Relaxed surfaces of Nb31S4Se4 (C2/m)

Miller indices refer to the conventional cell with roughly a = 25.5 Å, b = 3.4 Å, c = 17.2 Å, beta = 93.1°. A slab's termination, or an adsorbate's site, needn't be the most stable one. Unless it was free, the lattice is the bulk crystal's, which may come from another functional.

A (001) slab (31 Nb, 4 S and 4 Se atoms), relaxed in r2SCAN:
39
Lattice="3.3495 0 0 -1.6747 12.6367 0 0 0 31.29" pbc="T T F"
Se 0.002 3.786 7.35
Nb 1.677 5.628 8.21
S 0.002 0.716 8.82
Se 0.002 7.517 9.022
Nb 1.676 2.576 9.112
Nb 0.002 4.775 10.114
S 1.677 10.371 10.216
Nb 0.001 12.25 10.403
Nb 1.677 6.898 11.039
Nb 0.002 1.734 11.323
Nb 0.002 9.147 11.703
Nb 1.677 3.858 12.21
Nb 1.677 11.312 12.663
Nb 0.002 6.071 13.144
Nb 1.676 0.837 13.464
Nb 1.676 8.27 13.949
Nb 0 2.987 14.354
Nb 0.002 10.459 14.783
Nb 1.675 5.202 15.211
Nb 0 0 15.645
Nb -0.001 7.435 16.079
Nb 1.673 2.178 16.507
Nb 1.674 9.65 16.936
Nb -0.001 4.367 17.34
Nb -0.001 11.8 17.826
Nb 1.673 6.566 18.146
Nb -0.002 1.325 18.627
Nb -0.003 8.779 19.08
Nb 1.673 3.489 19.587
Nb 1.673 10.903 19.967
Nb -0.002 5.738 20.251
Nb 1.674 0.386 20.887
S -0.002 2.266 21.074
Nb 1.672 7.861 21.176
Nb -0.002 10.06 22.178
Se 1.673 5.119 22.268
S 1.673 11.921 22.47
Nb -0.002 7.008 23.08
Se 1.672 8.851 23.94

A (201) slab (62 Nb, 8 S and 8 Se atoms), relaxed in r2SCAN:
78
Lattice="3.3495 0 0 -1.6747 21.74 0 0 0 35.0489" pbc="T T F"
S 0 16.424 7.357
Nb 1.675 14.531 7.744
Nb 0 12.416 8.325
S 0 19.496 8.8
Nb 1.675 17.598 8.93
Nb 1.675 10.386 8.953
Nb 0 8.316 9.488
Nb 0 15.33 9.792
Nb 1.675 6.223 10.087
Se 1.675 0.889 10.219
Nb 1.675 20.521 10.451
Nb 1.675 13.19 10.555
Se 0 4.179 10.665
Nb 0 11.026 11.209
Nb 0 18.34 11.217
Nb 1.675 8.832 11.799
Nb 1.675 16.17 11.937
Nb 0 1.839 12.066
Nb 0 6.61 12.258
Nb 0 13.933 12.746
Nb 0 21.278 12.733
Nb 1.675 4.266 12.752
Nb 1.675 11.671 13.437
Nb 1.675 19.065 13.422
Nb 0 9.445 14.014
Se 1.675 2.01 14.15
Nb 0 16.838 14.156
Nb 1.675 7.195 14.617
Se 0 5.119 14.662
Nb 0 0.14 14.944
Nb 1.675 14.613 14.911
Nb 0 12.396 15.594
Nb 0 19.694 15.705
S 0 8.103 16.317
Nb 1.675 10.008 16.259
Nb 1.675 17.505 16.396
Nb 0 15.294 17.127
Nb 1.675 0.956 17.22
S 0 2.862 17.204
S 0 11.084 17.845
Nb 1.675 12.99 17.829
Nb 1.675 20.391 17.922
S 0 5.843 18.732
Nb 0 18.18 18.653
Nb 1.675 3.938 18.789
Nb 1.675 15.991 19.344
Nb 0 1.55 19.455
Nb 0 13.806 20.105
Nb 0 21.073 20.138
Nb 1.675 6.751 20.432
Se 0 8.827 20.387
Se 1.675 11.936 20.899
Nb 1.675 18.848 20.893
Nb 0 4.5 21.034
Nb 1.675 2.275 21.612
Nb 0 16.621 21.627
Nb 0 0.013 22.303
Nb 1.675 9.679 22.297
Nb 1.675 14.408 22.316
Nb 0 7.336 22.791
Nb 0 12.107 22.983
Nb 0 19.516 23.112
Nb 1.675 5.114 23.25
Nb 0 2.919 23.84
Nb 1.675 17.346 23.832
Se 0 9.767 24.384
Nb 1.675 0.755 24.494
Nb 0 15.165 24.598
Se 1.675 13.057 24.83
Nb 1.675 7.723 24.962
Nb 1.675 20.356 25.256
Nb 0 5.63 25.561
Nb 1.675 3.56 26.096
Nb 0 18.088 26.119
S 1.675 16.19 26.249
Nb 0 1.529 26.724
Nb 0 21.155 27.304
S 1.675 19.262 27.692

A (71-2) slab (155 Nb, 20 S and 20 Se atoms), relaxed in r2SCAN:
195
Lattice="17.2371 0 0 -5.1223 17.6652 0 0 0 25.4667" pbc="T T F"
Se -1.179 8.201 7.049
Se 11.252 7.125 7.288
S 6.797 8.736 7.528
S 10.628 2.735 7.613
S 6.169 3.983 7.617
Se 1.835 5.651 7.567
S 2.335 9.971 7.689
Nb -2.637 10.419 7.788
Nb 13.779 7.337 7.868
Nb 9.256 8.786 7.925
Nb 11.981 9.632 7.865
Nb 7.494 11.088 8.025
Nb 12.947 12.651 8.03
Nb 0.137 0.125 8.141
Nb 10.105 0.392 8.127
Nb 5.479 1.633 8.096
Nb 8.179 2.627 8.14
Nb 0.973 3.187 8.099
Nb 4.793 10.091 8.126
Nb 10.207 11.75 8.073
Nb 2.901 12.338 8.077
Nb -1.634 13.321 8.098
Nb 2.775 1.002 8.182
Nb 12.828 1.62 8.232
Nb 15.674 2.401 8.18
Nb 3.747 3.961 8.179
Se 14.127 4.652 8.214
Nb -0.711 5.715 8.174
Nb 0.12 11.108 8.168
Nb 5.678 13.083 8.154
Nb 8.48 14.034 8.173
Nb 1.043 14.258 8.154
Nb 11.24 14.78 8.203
Nb 3.951 15.2 8.182
Nb -3.311 15.619 8.203
Nb 6.853 16.126 8.185
Nb -0.615 16.347 8.178
Nb 9.57 17.062 8.168
Nb 2.201 17.284 8.163
Se 14.051 8.92 9.876
Nb 11.549 7.807 9.973
Se 8.926 7.294 10.071
S 4.423 8.818 10.247
Nb 6.962 9.093 10.159
Nb 9.719 10.046 10.234
Nb 12.392 10.926 10.244
Nb 10.573 2.291 10.298
Nb 6.004 3.551 10.267
S 8.531 3.781 10.299
Nb 1.528 4.964 10.32
S 4.052 5.181 10.324
Nb 12.378 0.016 10.414
Nb 5.04 0.303 10.448
Nb 15.123 0.877 10.419
Nb 7.809 1.226 10.382
Nb 3.27 2.58 10.406
Nb 13.36 3.165 10.433
Nb 16.042 4.056 10.387
Se -0.368 6.809 10.442
S -0.032 10.098 10.408
Nb 2.452 10.393 10.363
Nb 5.216 11.401 10.367
Nb -2.111 11.599 10.392
Nb 7.959 12.301 10.421
Nb 0.634 12.642 10.393
Nb 10.703 13.178 10.433
Nb 3.403 13.586 10.443
Nb 6.198 14.503 10.443
Nb 1.653 15.763 10.44
Nb 0.572 1.756 10.46
Nb 14.238 6.326 10.455
Nb -3.818 13.979 10.466
Nb -1.117 14.812 10.468
Nb 8.988 15.423 10.471
Nb 11.723 16.261 10.501
Nb 4.478 16.696 10.455
Nb -2.812 17.118 10.482
Se 11.805 5.26 10.754
Se 11.679 9.364 12.201
Se 6.639 7.866 12.524
Nb 9.246 8.34 12.513
S 6.268 4.456 12.645
Nb 10.06 0.625 12.686
Nb 2.823 1.082 12.75
Nb 12.793 1.49 12.726
Nb 5.564 1.942 12.701
Nb 15.539 2.439 12.731
Nb 8.273 2.931 12.685
Nb 3.765 4.269 12.677
S 1.805 5.851 12.747
S 2.185 9.376 12.72
Nb 4.699 9.641 12.654
Nb 7.46 10.57 12.65
Nb 10.156 11.477 12.674
Nb 2.949 11.921 12.702
Nb 5.688 12.788 12.736
Nb 8.434 13.736 12.74
Nb 1.167 14.145 12.717
Nb 3.917 15.073 12.686
Nb 6.678 15.992 12.717
Nb -0.566 16.446 12.733
Nb 9.427 16.9 12.75
Nb 2.18 17.369 12.698
Nb 0.073 0.153 12.781
Nb 1.041 3.305 12.765
Nb 11.071 3.75 12.793
Nb 13.767 4.657 12.816
Nb -0.709 5.586 12.813
S -2.278 10.771 12.822
Nb 0.224 10.957 12.79
Nb 12.954 12.296 12.782
Nb -1.574 13.285 12.765
Nb 11.167 14.602 12.781
Nb -3.312 15.522 12.769
Se 14.588 7.36 12.942
Nb 11.981 6.887 12.954
Se 9.548 5.863 13.266
Se 9.422 9.967 14.713
Nb 5.107 0.415 14.999
Nb 15.028 0.724 15.024
Nb 7.808 1.247 15
Nb 0.587 1.64 15.024
Nb 10.524 2.049 15.034
Nb 13.268 2.925 15.045
Se 4.358 8.417 15.025
Nb 6.989 8.9 15.012
Nb 7.867 12.062 15.034
Nb 3.418 13.47 15.006
Nb 6.104 14.35 15.048
Nb -1.05 14.923 15.018
Nb 1.679 15.774 14.985
Nb 11.627 16.196 15.012
Nb 4.382 16.631 14.965
Nb -2.786 17.128 15.027
Nb 7.117 17.469 14.996
Nb 3.355 2.584 15.074
Nb 6.1 3.628 15.075
Nb 16.011 3.826 15.1
Nb 1.538 4.833 15.104
S 4.022 5.129 15.059
S -0.063 10.046 15.143
Nb 2.462 10.263 15.147
Nb 5.185 11.171 15.079
Nb 0.719 12.647 15.06
Nb -3.819 14.001 15.085
Nb 8.849 15.21 15.053
Nb 8.835 4.3 15.222
Nb 11.508 5.18 15.233
S -0.433 6.409 15.22
S 12.696 11.446 15.168
Nb -2.015 11.676 15.2
Nb 10.654 12.936 15.168
Nb 14.265 6.134 15.308
Se 12.301 7.933 15.396
Nb 9.678 7.42 15.494
Se 7.176 6.306 15.59
Nb 8.399 13.607 17.235
Nb 0.039 0.027 17.285
Nb 9.987 0.446 17.263
Nb 2.947 0.969 17.313
Nb 12.747 1.193 17.294
Nb 15.549 2.143 17.312
Nb 3.87 4.119 17.299
Nb -0.803 5.136 17.341
Nb 4.701 9.511 17.293
Se 7.1 10.575 17.252
Nb 0.243 11.266 17.287
Nb 13.048 12.6 17.327
Nb 5.553 12.826 17.287
Nb 1.214 14.225 17.284
Nb 11.122 14.835 17.34
Nb 3.853 15.101 17.326
Nb -3.334 15.608 17.304
Nb 6.534 15.83 17.298
Nb -0.517 16.545 17.288
Nb 9.252 16.766 17.281
Nb 2.179 17.273 17.264
Nb 5.624 1.905 17.368
Nb 8.28 2.576 17.437
Nb 1.089 2.889 17.39
Nb 11.02 3.477 17.394
Nb 13.733 4.139 17.442
Nb 3.017 12.04 17.368
Nb -1.49 13.594 17.371
Nb 11.971 6.44 17.541
Nb 9.246 5.594 17.602
Nb 7.448 7.89 17.599
Nb 6.627 4.807 17.678
S 1.654 5.256 17.778
S -2.179 11.243 17.85
S 14.43 6.491 17.939
Se 2.155 9.576 17.9
S 10.599 12.491 17.853
Se 9.974 8.102 18.179
Se 5.169 7.026 18.417

A (112) slab (124 Nb, 16 S and 16 Se atoms), relaxed in r2SCAN:
156
Lattice="12.7472 0 0 0.1144 18.3925 0 0 0 27.1187" pbc="T T F"
Se 7.657 13.652 7.065
S 2.15 4.563 7.657
S 11.751 6.037 7.71
Se 8.587 7.746 7.685
Nb 5.078 14.323 7.686
Nb 2.094 15.659 7.845
Nb 11.868 16.895 7.938
Nb 9.021 18.245 8.026
Nb 5.832 0.994 8.117
Nb 2.783 2.176 8.103
Nb 12.491 3.637 8.157
Nb 5.972 11.986 8.246
Nb 9.471 5.081 8.299
Nb 6.542 6.082 8.429
Nb 2.903 13.031 8.498
Nb 9.601 15.583 8.64
Nb 12.713 14.279 8.652
Nb 6.621 17.002 8.769
Nb 3.577 18.163 8.91
Nb 0.409 1.114 8.961
Nb 10.147 2.465 9.048
Nb 7.133 3.743 9.173
Nb 4.127 4.87 9.176
Se 3.855 10.641 9.195
Nb 0.978 6.17 9.302
Nb 10.663 7.604 9.408
Nb 7.735 9.3 9.606
S 0.786 12.061 9.602
Nb 7.132 14.415 9.594
S 10.531 13.489 9.667
Nb 4.14 15.644 9.807
Nb 1.123 16.945 9.904
Nb 7.81 1.236 10.041
Nb 10.891 18.278 9.966
Nb 4.758 2.484 10.122
Nb 1.722 3.762 10.181
Nb 11.409 5.162 10.284
Se 5.774 7.811 10.301
Nb 8.378 6.592 10.392
Se 7.522 11.822 10.352
Nb 4.822 12.969 10.546
Nb 1.804 14.286 10.684
Nb 11.522 15.636 10.785
Nb 8.531 16.977 10.866
S 2.829 6.055 10.995
Nb 5.535 18.365 11.022
Nb 2.392 1.268 11.12
S 12.53 7.485 11.088
Nb 12.106 2.642 11.201
Nb 9.089 4.01 11.325
Se 9.61 9.131 11.323
Nb 5.522 10.291 11.286
Nb 6.064 5.338 11.411
Nb 2.424 11.525 11.48
Nb 12.185 12.846 11.608
Nb 9.171 14.25 11.698
Nb 6.136 15.724 11.866
Nb 3.105 17.056 11.99
Nb 0.006 0.011 12.068
Nb 9.771 1.395 12.143
Nb 6.729 2.712 12.242
Nb 3.673 4.049 12.34
Nb 0.668 5.448 12.386
Nb 10.397 6.831 12.49
Nb 7.34 8.147 12.535
Se 3.342 9.282 12.533
Nb 6.732 13.026 12.63
S 0.338 10.76 12.781
Nb 3.735 14.325 12.777
S 10.11 12.203 12.868
Nb 0.709 15.678 12.9
Nb 10.468 17.069 12.981
Nb 7.367 0.057 13.104
Nb 4.361 1.405 13.221
Nb 1.326 2.746 13.281
Nb 11.038 4.146 13.39
Nb 8.012 5.5 13.509
Se 7.002 10.55 13.509
Se 5.42 6.625 13.61
Nb 4.41 11.675 13.61
Nb 1.384 13.029 13.728
Nb 11.096 14.429 13.838
Nb 8.06 15.771 13.897
Nb 5.055 17.118 14.015
Nb 1.954 0.106 14.138
Nb 11.712 1.497 14.219
Nb 8.686 2.851 14.342
S 2.311 4.972 14.25
S 12.084 6.415 14.338
Nb 5.69 4.149 14.488
Se 9.079 7.893 14.586
Nb 5.081 9.028 14.584
Nb 2.025 10.344 14.629
Nb 11.754 11.727 14.733
Nb 8.749 13.127 14.779
Nb 5.692 14.464 14.876
Nb 2.651 15.781 14.976
Nb 9.316 0.12 15.128
Nb 12.416 17.165 15.051
Nb 6.286 1.452 15.253
Nb 3.251 2.925 15.421
Nb 0.236 4.329 15.511
Nb 9.998 5.65 15.639
Nb 6.357 11.837 15.708
Nb 6.9 6.884 15.833
Se 2.812 8.044 15.796
Nb 3.333 13.165 15.793
Nb 0.315 14.533 15.918
S 12.639 9.69 16.03
Nb 10.029 15.907 15.999
S 9.593 11.12 16.124
Nb 7.001 17.203 16.096
Nb 3.891 0.198 16.253
Nb 0.899 1.539 16.334
Nb 10.618 2.889 16.434
Nb 7.599 4.207 16.572
Nb 4.044 10.583 16.726
Se 4.9 5.354 16.767
Se 6.648 9.364 16.817
Nb 1.012 12.014 16.834
Nb 10.7 13.413 16.937
Nb 7.663 14.691 16.996
Nb 4.611 15.939 17.078
Nb 11.298 0.23 17.215
Nb 1.645 17.289 17.153
Nb 8.281 1.531 17.311
Nb 5.289 2.76 17.525
S 1.891 3.687 17.451
S 11.636 5.115 17.516
Nb 4.686 7.875 17.513
Nb 1.759 9.571 17.71
Nb 11.444 11.005 17.816
Se 8.567 6.534 17.923
Nb 8.295 12.305 17.942
Nb 5.289 13.432 17.945
Nb 2.274 14.71 18.071
Nb 12.013 16.062 18.158
Nb 8.959 17.404 18.208
Nb 5.8 0.174 18.349
Nb 2.82 1.592 18.478
Nb 12.455 2.897 18.467
Nb 9.519 4.145 18.621
Nb 5.879 11.093 18.689
Nb 2.95 12.094 18.819
Nb 6.449 5.19 18.873
Nb 12.678 13.538 18.962
Nb 9.638 15 19.016
Nb 6.589 16.182 19.002
Nb 3.515 17.323 19.093
Nb 0.553 0.28 19.181
Nb 10.328 1.516 19.274
Nb 7.344 2.852 19.433
Se 3.834 9.429 19.433
S 0.671 11.138 19.409
S 10.271 12.612 19.462
Se 4.764 3.524 20.054

A (71-1) slab (155 Nb, 20 S and 20 Se atoms), relaxed in r2SCAN:
195
Lattice="17.2371 0 0 -2.8443 17.2206 0 0 0 27.5026" pbc="T T F"
Se 15.693 7.94 6.959
S 11.329 9.534 7.502
Nb 0.859 7.915 7.686
Se 1.614 5.306 7.808
S 6.833 10.8 7.826
Nb 13.795 9.509 7.902
Nb -0.707 10.347 7.894
Nb 1.829 11.359 8.009
Nb 9.327 10.824 8.261
Nb 12.054 11.791 8.314
Nb 14.784 12.38 8.442
Nb 4.639 12.015 8.454
Nb 7.481 13.074 8.546
Nb 0.264 13.297 8.515
Nb 10.256 13.756 8.734
Nb 2.926 14.114 8.691
Nb 13.044 14.688 8.868
Nb 5.65 14.984 8.908
Nb -1.476 15.446 9.018
Nb 8.541 15.875 9.071
Nb 1.202 16.273 9.151
Nb 11.404 16.761 9.192
Nb 3.978 17.014 9.243
Nb 16.939 0.482 9.302
S 12.931 3.862 9.288
Nb 9.632 0.733 9.36
Nb 2.414 1.211 9.371
Nb 12.411 1.471 9.429
Nb 5.093 2.045 9.548
S 8.497 5.125 9.526
Nb 7.801 2.72 9.604
Nb 0.722 3.439 9.615
Nb 15.149 2.661 9.69
Nb 3.317 4.247 9.713
Nb -1.096 8.153 9.695
Se 1.42 9.306 9.72
Nb 10.491 3.694 9.803
Se 13.482 7.704 9.818
Se 4.2 6.797 9.93
Nb 6.075 4.972 10.075
Nb 1.541 6.613 10.13
Nb 11.506 9.498 10.138
Se -0.897 5.493 10.192
S 8.968 9.225 10.162
Nb 14.286 10.402 10.337
S 4.498 10.505 10.423
Nb 6.997 10.786 10.479
Nb -0.264 11.241 10.476
Nb 9.77 11.763 10.664
Nb 2.436 12.022 10.695
Nb 12.532 12.633 10.842
Nb 5.189 13.025 10.872
Nb -1.968 13.492 10.972
Nb 7.97 13.925 11.074
Nb 0.72 14.314 11.125
Nb 10.763 14.818 11.206
Nb 3.437 15.158 11.273
Nb 13.532 15.72 11.352
Nb 6.23 16.089 11.394
Nb -0.979 16.555 11.505
Nb 9.046 16.997 11.542
Nb 4.582 0.199 11.607
Nb 14.659 0.735 11.638
Nb 7.335 1.036 11.723
Nb 0.168 1.575 11.764
Nb 10.111 1.955 11.801
Nb 2.852 2.478 11.896
Nb 12.878 3.01 11.872
Nb 5.561 3.278 12.026
Nb 15.667 3.797 12.13
Nb 8.314 4.26 12.063
S 10.834 4.481 12.121
Se -1.014 9.405 12.143
Nb 1.124 4.689 12.179
Se 11.189 7.939 12.327
Nb 3.852 5.628 12.376
S 6.369 5.84 12.407
Nb 13.787 8.398 12.393
Nb -0.701 6.851 12.608
S 6.711 9.405 12.621
Se 1.918 7.386 12.666
Nb 9.231 9.681 12.661
Se 14.073 5.801 12.769
Nb 12.016 10.611 12.795
S 2.251 10.784 12.933
Nb 4.754 10.976 12.92
Nb 14.741 11.493 12.92
Nb 7.497 11.928 13.052
Nb 0.266 12.311 13.169
Nb 10.247 12.793 13.215
Nb 2.969 13.277 13.293
Nb 12.992 13.724 13.343
Nb 5.713 14.128 13.405
Nb -1.524 14.565 13.52
Nb 8.477 15.034 13.519
Nb 1.234 15.49 13.64
Nb 11.239 15.961 13.669
Nb 3.99 16.395 13.751
Nb 13.978 16.829 13.834
Nb 9.59 0.079 13.863
Nb 2.347 0.535 13.984
Nb 12.348 1.004 13.983
Nb 5.111 1.441 14.097
Nb 15.069 1.845 14.16
Nb 7.855 2.292 14.209
Nb 0.577 2.776 14.288
Nb 10.558 3.259 14.333
Nb 3.327 3.641 14.45
Nb 13.32 4.077 14.583
Nb 6.07 4.593 14.582
S 8.573 4.785 14.569
Nb 16.045 4.958 14.708
Se 13.989 9.768 14.734
Nb 1.593 5.888 14.842
Se 8.906 8.183 14.837
S 4.113 6.165 14.882
Nb 11.525 8.718 14.894
Nb 14.274 7.171 15.11
S 4.455 9.73 15.095
Nb 6.971 9.941 15.126
Se -0.365 7.63 15.176
Nb 9.7 10.88 15.323
Se 11.838 6.164 15.36
S -0.01 11.088 15.382
Nb 2.51 11.31 15.439
Nb 12.394 11.773 15.373
Nb 5.263 12.292 15.476
Nb -2.054 12.559 15.631
Nb 7.972 13.091 15.607
Nb 0.712 13.614 15.702
Nb 10.656 13.994 15.739
Nb 3.489 14.533 15.779
Nb 13.402 14.834 15.865
Nb 6.242 15.37 15.895
Nb -1.066 15.793 15.96
Nb 8.959 16.235 15.997
Nb 1.75 16.701 16.109
Nb 7.387 0.411 16.229
Nb 11.685 17.07 16.151
Nb 0.061 0.751 16.297
Nb 10.104 1.255 16.378
Nb 2.854 1.644 16.428
Nb 12.792 2.077 16.53
Nb 5.635 2.544 16.631
Nb 15.529 2.936 16.66
Nb 8.387 3.547 16.807
Nb 1.054 3.806 16.839
Nb 11.088 4.328 17.026
Nb 3.827 4.784 17.023
S 6.326 5.064 17.079
Nb 13.775 5.167 17.166
S 1.856 6.345 17.341
Se 11.721 10.076 17.31
Nb -0.682 6.071 17.365
Nb 9.283 8.956 17.372
Nb 4.749 10.597 17.428
Se 6.624 8.772 17.573
Se 14.579 7.865 17.685
Nb 0.333 11.875 17.699
Se 9.404 6.263 17.782
Nb 11.92 7.416 17.808
Nb 7.507 11.322 17.79
Nb 12.912 12.908 17.813
Nb 10.102 12.131 17.888
Nb 3.023 12.85 17.899
S 2.327 10.444 17.977
Nb 5.731 13.524 17.954
Nb -1.587 14.098 18.073
Nb 8.41 14.358 18.132
Nb 1.192 14.837 18.143
S 15.13 11.707 18.215
Nb 11.122 15.087 18.2
Nb 4.002 15.776 18.259
Nb 13.813 16.029 18.311
Nb 6.778 16.517 18.352
Nb -0.561 16.915 18.432
Nb 12.3 0.124 18.484
Nb 5.174 0.585 18.595
Nb 15.017 0.881 18.635
Nb 7.897 1.455 18.812
Nb 0.568 1.813 18.768
Nb 10.56 2.273 18.988
Nb 3.343 2.496 18.957
Nb 6.185 3.554 19.049
Nb 13.277 3.19 19.061
Nb 16.008 3.778 19.189
Nb 1.497 4.746 19.242
Nb 8.995 4.21 19.493
Nb 11.531 5.222 19.609
Nb 14.266 6.06 19.6
S 3.991 4.77 19.677
Se 9.21 10.264 19.694
Nb 9.964 7.654 19.817
S -0.505 6.035 20.001
Se 12.368 7.629 20.544

A (51-1) slab (124 Nb, 16 S and 16 Se atoms), relaxed in r2SCAN:
156
Lattice="15.1593 0 0 -2.494 17.2748 0 0 0 25.6369" pbc="T T F"
Nb 8.956 3.453 7.614
S 11.399 4.266 7.619
Se 8.224 8.224 7.63
Se 5.283 10.757 7.729
Nb 9.96 6.294 7.798
Nb 2.69 17.105 7.841
Nb 6.373 2.686 7.869
S 8.858 12.462 7.907
Nb -1.199 13.354 7.854
Nb 7.327 5.666 7.988
Nb -0.016 16.329 8.099
Nb 3.708 2.007 8.184
Nb 11.341 12.559 8.16
Nb 12.401 15.442 8.349
Nb 4.805 5.012 8.39
Nb 0.936 1.198 8.522
Nb 5.796 8.225 8.595
Nb 9.634 14.716 8.591
S -0.156 5.575 8.705
Se 0.583 9.767 8.745
Nb 13.286 0.301 8.813
Nb 2.003 4.274 8.782
Nb 14.451 3.153 8.946
Se 3.391 7.238 8.932
Nb 3.157 9.926 8.861
Nb 4.174 12.973 8.917
Nb 6.904 13.607 8.97
Nb 7.98 16.656 9.08
Nb 11.668 2.4 9.266
Nb 5.27 15.865 9.348
Nb 1.542 12.228 9.394
Nb 12.643 5.505 9.463
Nb 8.914 1.635 9.616
Nb -1.281 11.393 9.682
Nb 2.552 15.201 9.654
Nb 9.936 4.703 9.846
S 10.9 7.268 9.851
Nb 6.177 0.914 10.028
S 11.387 11.025 10.088
Nb -0.232 14.381 10.089
Nb 7.265 4.015 10.19
Nb 3.434 0.178 10.345
Nb 8.367 7.228 10.256
Nb 12.204 13.58 10.433
Nb 4.579 3.262 10.485
Nb 5.613 6.387 10.682
Nb 9.49 12.589 10.691
Nb -1.859 16.637 10.672
Nb 1.818 2.466 10.827
Se 6.565 9.089 10.872
Se 3.805 11.309 10.94
Nb 10.541 15.765 10.995
Nb 2.924 5.538 11.066
S 7.042 12.368 11.095
Nb 14.202 1.568 11.191
Nb 0.151 4.764 11.264
Nb 3.949 8.669 11.273
Nb 7.788 14.896 11.262
Nb 1.32 10.234 11.372
Nb 11.432 0.703 11.484
Nb 12.58 3.814 11.617
Nb 5.064 13.942 11.557
S 13.386 6.31 11.768
Nb 2.324 13.294 11.81
Nb 6.222 17.127 11.768
Se 1.567 7.639 11.902
Se -1.255 9.779 11.874
Nb 9.867 3.01 12.014
Nb -0.368 12.438 12.136
Nb 3.493 16.316 12.128
Nb 10.877 6.181 12.173
Nb 7.126 2.181 12.334
Nb 8.196 5.305 12.523
Nb 12.012 11.554 12.514
Nb 0.753 15.552 12.461
Nb 4.34 1.383 12.676
S 9.035 7.829 12.674
Nb 5.455 4.507 12.833
Nb -2.041 14.679 12.804
Nb 1.568 0.528 12.961
S 9.538 11.358 12.963
Nb 6.561 7.632 13.123
Nb 10.378 13.881 13.114
Nb 2.661 3.634 13.176
Nb 11.447 17.005 13.303
Nb -0.079 2.87 13.509
Nb 3.782 6.749 13.501
Nb 7.696 13.006 13.464
Nb 8.707 16.177 13.623
Se 1.847 11.547 13.735
Nb 1.09 5.892 13.827
Se 4.669 9.408 13.763
Nb 12.352 2.06 13.869
S 5.188 12.876 13.869
Nb 5.993 15.373 14.02
Nb 13.51 5.245 14.08
Nb 9.636 1.209 14.153
Nb 2.094 8.952 14.265
Nb 6.865 0.344 14.446
Nb 10.785 4.29 14.375
Nb -0.535 10.518 14.363
Nb 3.263 14.423 14.373
S 11.532 6.818 14.542
Nb 8.032 3.422 14.642
Nb 0.49 13.648 14.571
Se -0.39 7.877 14.697
Se 12.008 10.097 14.765
Nb 1.597 16.721 14.81
Nb 9.084 6.598 14.946
Nb 5.273 2.549 14.965
Nb 12.96 12.8 14.955
Nb 6.37 5.607 15.204
Nb -1.165 15.924 15.152
Nb 2.474 1.733 15.292
Nb 10.206 11.959 15.381
Nb 11.309 15.171 15.447
Nb 3.646 4.806 15.548
S 7.186 8.162 15.549
Nb 14.89 0.998 15.609
S 7.674 11.918 15.786
Nb 8.638 14.483 15.791
Nb 12.153 0.277 16.02
Nb 0.863 3.985 15.983
Nb 4.696 7.793 15.955
Nb 1.872 6.958 16.243
Nb 5.931 13.681 16.174
Nb 13.303 3.321 16.289
Nb 6.905 16.787 16.371
Nb 10.594 2.53 16.557
Nb 11.67 5.579 16.667
Nb -0.76 6.213 16.72
Se 0.023 11.948 16.705
Nb 4.122 16.033 16.691
Nb 7.782 1.611 16.824
Nb 0.258 9.26 16.776
Se 2.831 9.419 16.892
S 3.571 13.612 16.932
Nb 1.411 14.912 16.855
Nb 8.939 4.471 17.046
Nb 12.777 10.961 17.042
Nb 4.972 0.714 17.115
Nb -1.391 14.174 17.247
Nb 6.173 3.744 17.288
Nb 3.43 2.858 17.538
Nb 7.232 6.627 17.477
Nb -0.293 17.18 17.453
Nb 11.246 13.521 17.649
S 9.716 6.724 17.73
Nb 0.724 2.081 17.796
Nb 4.614 5.833 17.783
Nb 8.613 12.892 17.839
Nb 12.2 16.501 17.768
Se 13.29 8.43 17.908
Se 10.349 10.963 18.007
S 7.174 14.921 18.018
Nb 9.618 15.734 18.023
